Relaxed structures: Cmc21 SrBi2Ta2O9(100) on R-3c LaAlO3(01-12)

1 cell of SrBi2Ta2O9(100) on 1 of LaAlO3(01-12), with [001] along [01-1-1]; the film is strained by −3.2% and −3.3% in the plane and +2.8% along its normal. The learned potential PET-MAD placed the film on the substrate, for up to three pairs of terminations. DFT then relaxed up to 6 Å on each side of the interface, with the rest of the substrate held and the rest of the film rigid, and the same atoms of each slab alone.

The interface (10 Al, 8 Bi, 10 La, 66 O, 4 Sr and 8 Ta atoms), relaxed in r2SCAN+rVV10:
106
Lattice="5.3394 0 0 0 5.3496 0 0 0 60.48" pbc="T T F"
O 5.307 0.325 7.233
La 5.307 2.429 7.505
O 1.272 3.896 9.025
O 3.967 3.921 9.016
Al 5.299 5.266 9.025
O 1.316 1.389 9.266
O 3.975 1.41 9.269
Al 2.634 2.71 9.35
La 2.624 0.03 10.965
O 5.309 5.194 10.997
La 5.296 2.684 11.09
O 2.642 2.849 11.118
O 3.899 1.262 12.838
O 1.229 1.413 12.838
Al 5.309 0 12.944
Al 2.639 2.675 12.944
O 4.049 3.937 13.051
O 1.38 4.087 13.051
La 2.644 0 14.834
O 5.314 0.15 14.834
O 2.644 2.524 14.834
La 5.314 2.675 14.834
O 1.239 3.937 16.617
O 3.909 4.087 16.617
Al 5.319 0 16.724
Al 2.649 2.675 16.724
O 1.39 1.262 16.83
O 4.06 1.413 16.83
La 2.654 0 18.613
La 5.324 2.675 18.613
O 2.654 2.825 18.613
O 5.324 5.199 18.613
O 3.919 1.262 20.396
O 1.249 1.413 20.396
Al 2.66 2.679 20.478
Al 5.328 5.348 20.51
O 4.067 3.944 20.598
O 1.398 4.093 20.612
O 2.663 2.539 22.333
La 0.002 2.672 22.349
O 5.325 0.121 22.434
La 2.673 5.337 22.486
Al 2.666 2.655 24.108
O 1.323 3.961 24.207
O 3.986 3.978 24.222
Al 5.338 0.026 24.373
O 1.328 1.406 24.372
O 4.021 1.419 24.366
La 5.333 2.726 25.939
O 0.016 5.151 26.315
O 3.898 1.827 27.733
O 1.278 1.977 27.837
Bi 5.335 0.422 28.345
Bi 2.724 2.526 29.306
O 2.549 0.569 30.128
O 5.04 2.408 30.177
Ta 2.465 0.15 32.014
Ta 5.132 2.81 31.978
O 3.459 3.868 31.997
O 0.811 4.451 31.978
O 3.947 1.29 32.447
O 1.303 1.694 32.391
Sr 5.224 0.159 34.179
Sr 2.551 2.808 34.181
O 5.099 3.03 34.184
O 2.432 5.288 34.182
O 3.965 1.287 35.972
O 1.294 1.679 35.977
Ta 2.463 0.155 36.374
Ta 5.13 2.814 36.373
O 3.498 3.887 36.357
O 0.832 4.427 36.353
O 2.462 0.451 38.236
O 5.125 2.518 38.236
Bi 2.639 2.696 39.248
Bi 5.306 0.27 39.253
O 1.248 1.513 40.549
O 3.92 1.461 40.549
O 3.919 4.132 40.531
O 1.247 4.179 40.531
Bi 2.634 0.023 41.827
Bi 5.303 2.941 41.831
O 2.461 3.125 42.845
O 5.128 5.194 42.844
Ta 5.131 0.138 44.704
O 3.503 1.217 44.73
O 0.836 1.749 44.728
Ta 2.462 2.83 44.706
O 3.963 3.965 45.109
O 1.291 4.351 45.111
Sr 2.551 0.133 46.901
O 5.099 0.355 46.904
O 2.432 2.614 46.902
Sr 5.224 2.834 46.899
O 3.913 3.997 48.574
O 1.242 4.317 48.574
Ta 5.129 0.117 49.071
O 0.835 1.736 49.145
Ta 2.46 2.85 49.074
O 3.504 1.23 49.153
O 2.47 3.45 50.86
O 5.142 4.87 50.86
Bi 0.19 3.176 52.22
Bi 2.858 5.153 52.207
O 3.865 3.743 53.28
O 1.196 4.597 53.279

The strained slab of Cmc21 SrBi2Ta2O9(100) alone (8 Bi, 36 O, 4 Sr and 8 Ta atoms), relaxed in r2SCAN+rVV10:
56
Lattice="5.3394 0 0 0 5.3496 0 0 0 40.32" pbc="T T F"
O 3.874 1.042 7.431
O 1.205 1.925 7.433
Bi 0.216 0.485 8.47
Bi 2.885 2.476 8.479
O 2.466 0.783 9.84
O 5.136 2.17 9.84
O 3.51 3.898 11.544
O 0.841 4.402 11.546
Ta 2.467 0.17 11.627
Ta 5.136 2.782 11.627
O 3.919 1.314 12.126
O 1.248 1.637 12.127
Sr 5.228 0.151 13.796
Sr 2.556 2.799 13.797
O 5.104 3.022 13.8
O 2.437 5.28 13.799
O 3.969 1.278 15.588
O 1.298 1.67 15.593
Ta 2.467 0.146 15.99
Ta 5.135 2.806 15.989
O 3.502 3.878 15.974
O 0.836 4.418 15.969
O 2.466 0.442 17.852
O 5.129 2.509 17.853
Bi 5.31 0.261 18.869
Bi 2.643 2.688 18.865
O 3.923 4.123 20.147
O 1.252 4.17 20.147
O 1.252 1.505 20.165
O 3.924 1.452 20.165
Bi 2.638 0.015 21.444
Bi 5.307 2.933 21.447
O 2.465 3.117 22.461
O 5.132 5.185 22.46
Ta 5.135 0.13 24.32
O 3.507 1.208 24.346
O 0.84 1.74 24.345
Ta 2.466 2.822 24.322
O 3.967 3.957 24.725
O 1.296 4.343 24.727
Sr 2.556 0.125 26.517
O 5.104 0.347 26.52
O 2.437 2.605 26.519
Sr 5.228 2.825 26.516
O 3.917 3.989 28.191
O 1.247 4.308 28.191
Ta 5.133 0.109 28.688
Ta 2.464 2.841 28.691
O 3.508 1.222 28.769
O 0.839 1.727 28.761
O 2.475 3.441 30.476
O 5.147 4.861 30.477
Bi 0.194 3.168 31.836
Bi 2.862 5.144 31.823
O 3.87 3.734 32.897
O 1.201 4.588 32.895
